Relaxed surfaces of SnHfSe3 (Pnma)

Miller indices refer to the conventional cell with roughly a = 9.5 Å, b = 3.8 Å, c = 14.4 Å. A slab's termination, or an adsorbate's site, needn't be the most stable one. Unless it was free, the lattice is the bulk crystal's, which may come from another functional.

A (001) slab (4 Hf, 12 Se and 4 Sn atoms), relaxed in r2SCAN+rVV10:
20
Lattice="3.8289 0 0 0 9.6427 0 0 0 28.6084" pbc="T T F"
Se 2.872 6.995 7.489
Sn 0.957 5.291 8.426
Se 0.957 0.227 9.029
Hf 2.872 8.179 9.832
Se 2.872 3.176 10.571
Se 0.957 6.561 10.821
Hf 0.957 1.503 11.387
Se 2.872 9.461 12.215
Sn 2.872 4.31 13.153
Se 0.957 2.512 13.85
Se 0.957 7.333 14.758
Sn 2.872 9.132 15.455
Se 2.872 4.639 16.394
Hf 0.957 6.325 17.222
Se 0.957 1.739 17.788
Se 2.872 7.997 18.038
Hf 2.872 3.357 18.777
Se 0.957 5.048 19.58
Sn 0.957 0.469 20.183
Se 2.872 2.173 21.119

A (103) slab (12 Hf, 36 Se and 12 Sn atoms), relaxed in r2SCAN+rVV10:
60
Lattice="3.8289 0 0 0 32.3767 0 0 0 31.88" pbc="T T F"
Sn 0.957 0.755 7.415
Se 2.872 2.66 7.401
Se 0.957 0.619 10.106
Hf 2.872 2.508 10.063
Se 0.957 4.383 10.145
Se 0.957 16.785 10.125
Se 2.872 20.128 10.148
Se 0.957 23.397 10.141
Hf 2.872 17.899 11.606
Hf 0.957 21.259 11.648
Sn 2.872 24.468 11.776
Se 2.872 10.954 11.945
Sn 0.957 14.656 11.908
Sn 0.957 8.992 11.987
Se 2.872 2.472 12.739
Hf 0.957 4.346 12.826
Se 2.872 6.202 12.925
Se 0.957 18.999 13.147
Se 2.872 22.211 13.278
Se 2.872 15.869 13.373
Se 0.957 31.737 14.065
Se 2.872 28.494 14.365
Hf 2.872 10.882 14.571
Se 0.957 12.754 14.611
Se 0.957 25.287 14.607
Se 0.957 9.006 14.702
Sn 2.872 0.616 15.524
Se 0.957 4.031 15.471
Sn 2.872 5.928 15.762
Hf 0.957 29.709 15.77
Sn 0.957 17.833 16.118
Hf 2.872 26.429 16.11
Se 2.872 19.73 16.409
Sn 0.957 23.145 16.356
Se 2.872 14.755 17.178
Se 2.872 11.007 17.269
Hf 0.957 12.879 17.309
Se 2.872 30.85 17.273
Se 0.957 27.644 17.515
Se 2.872 24.401 17.816
Se 0.957 7.892 18.507
Se 0.957 1.55 18.602
Se 2.872 4.762 18.733
Se 0.957 17.559 18.955
Hf 2.872 19.415 19.054
Se 0.957 21.289 19.141
Se 0.957 12.807 19.935
Sn 2.872 14.769 19.893
Sn 2.872 9.105 19.972
Sn 0.957 31.67 20.104
Hf 2.872 2.502 20.232
Hf 0.957 5.862 20.274
Se 2.872 0.364 21.739
Se 0.957 3.633 21.732
Se 2.872 19.378 21.735
Se 2.872 6.976 21.755
Hf 0.957 21.253 21.817
Se 2.872 23.142 21.774
Se 0.957 21.101 24.479
Sn 2.872 23.006 24.466

A (101) slab (8 Hf, 24 Se and 8 Sn atoms), relaxed in r2SCAN+rVV10:
40
Lattice="3.8289 0 0 0 17.447 0 0 0 32.9397" pbc="T T F"
Sn 0.957 5.521 7.651
Se 2.872 7.207 8.536
Se 0.957 13.097 9.741
Se 0.957 4.107 9.954
Sn 0.957 10.372 10.285
Hf 2.872 5.783 10.816
Se 2.872 16.007 11.376
Hf 2.872 13.364 11.574
Se 0.957 7.434 11.702
Se 2.872 10.729 12.147
Se 0.957 1.399 12.862
Se 2.872 4.639 13.202
Hf 0.957 16.245 13.248
Se 0.957 13.559 13.46
Hf 0.957 6.289 14.141
Sn 2.872 1.684 14.774
Se 2.872 7.917 15.007
Se 2.872 16.377 15.118
Sn 0.957 11.035 15.521
Se 0.957 4.817 16.327
Se 2.872 12.63 16.613
Sn 2.872 6.412 17.419
Se 0.957 1.07 17.822
Se 0.957 9.53 17.933
Sn 0.957 15.763 18.166
Hf 2.872 11.158 18.799
Se 2.872 3.887 19.48
Hf 2.872 1.202 19.692
Se 0.957 12.808 19.737
Se 2.872 16.048 20.078
Se 0.957 6.718 20.792
Se 2.872 10.013 21.238
Hf 0.957 4.083 21.365
Se 0.957 1.44 21.563
Hf 0.957 11.664 22.123
Sn 2.872 7.075 22.655
Se 2.872 13.34 22.986
Se 2.872 4.35 23.199
Se 0.957 10.24 24.403
Sn 2.872 11.926 25.289

A (100) slab (8 Hf, 24 Se and 8 Sn atoms), relaxed in r2SCAN+rVV10:
40
Lattice="3.8289 0 0 0 14.5401 0 0 0 38.1384" pbc="T T F"
Sn 0.957 12.12 7.603
Se 0.957 0.08 8.632
Se 2.872 11.296 9.311
Hf 2.872 13.804 10.335
Se 2.872 1.599 11.572
Se 0.957 12.96 11.997
Sn 0.957 9.706 12.412
Hf 0.957 0.802 13.296
Se 0.957 7.135 13.497
Se 2.872 10.459 14.16
Se 0.957 3.19 14.372
Se 2.872 14.421 14.915
Hf 2.872 7.974 15.144
Sn 2.872 2.397 16.137
Se 2.872 5.687 16.509
Se 0.957 8.846 16.835
Sn 0.957 12.124 17.137
Hf 0.957 6.549 18.195
Se 0.957 0.143 18.302
Se 2.872 11.377 18.917
Se 0.957 4.107 19.222
Se 2.872 7.413 19.837
Hf 2.872 13.819 19.943
Sn 2.872 4.854 21.002
Se 2.872 1.576 21.303
Se 0.957 12.957 21.629
Sn 0.957 9.667 22.001
Hf 0.957 0.704 22.995
Se 0.957 7.151 23.224
Se 2.872 10.46 23.767
Se 0.957 3.189 23.979
Se 2.872 14.405 24.641
Hf 2.872 8.072 24.843
Sn 2.872 2.436 25.726
Se 2.872 5.69 26.141
Se 0.957 8.869 26.566
Hf 0.957 6.534 27.803
Se 0.957 4.026 28.827
Se 2.872 7.35 29.507
Sn 2.872 4.85 30.536

A (102) slab (8 Hf, 24 Se and 8 Sn atoms), relaxed in r2SCAN+rVV10 with the first 20 atoms held:
40
Lattice="3.8289 0 0 0 24.1525 0 0 0 30.2623" pbc="T T F"
Se 0.957 1.41 13.305
Se 2.872 10.99 13.576
Sn 0.957 17.769 13.676
Hf 0.957 12.85 13.914
Se 2.872 4.667 13.953
Se 2.872 14.682 14.207
Se 2.872 19.646 14.153
Se 0.957 7.795 14.322
Sn 0.957 23.083 14.638
Hf 2.872 2.195 14.986
Hf 0.957 5.505 15.648
Sn 2.872 8.77 15.996
Se 2.872 24.057 16.311
Se 0.957 17.17 16.427
Se 0.957 12.206 16.481
Se 0.957 3.032 16.681
Hf 2.872 19.002 16.719
Sn 2.872 14.083 16.957
Se 0.957 20.862 17.058
Se 2.872 6.29 17.329
Se 0.957 17.888 7.491
Sn 0.957 10.041 8.042
Se 2.872 21.166 8.06
Se 2.872 11.927 8.334
Se 0.957 0.232 8.599
Sn 0.957 15.51 8.877
Hf 2.872 18.745 9.15
Hf 0.957 22.028 9.732
Sn 2.872 1.019 10.393
Se 2.872 16.429 10.538
Se 0.957 9.452 10.681
Se 0.957 19.552 10.847
Hf 2.872 11.314 10.939
Se 0.957 13.168 11.257
Se 2.872 22.695 11.494
Se 2.872 18.631 19.379
Hf 0.957 20.48 19.707
Se 2.872 22.357 19.912
Se 0.957 19.976 22.325
Sn 2.872 21.867 22.561
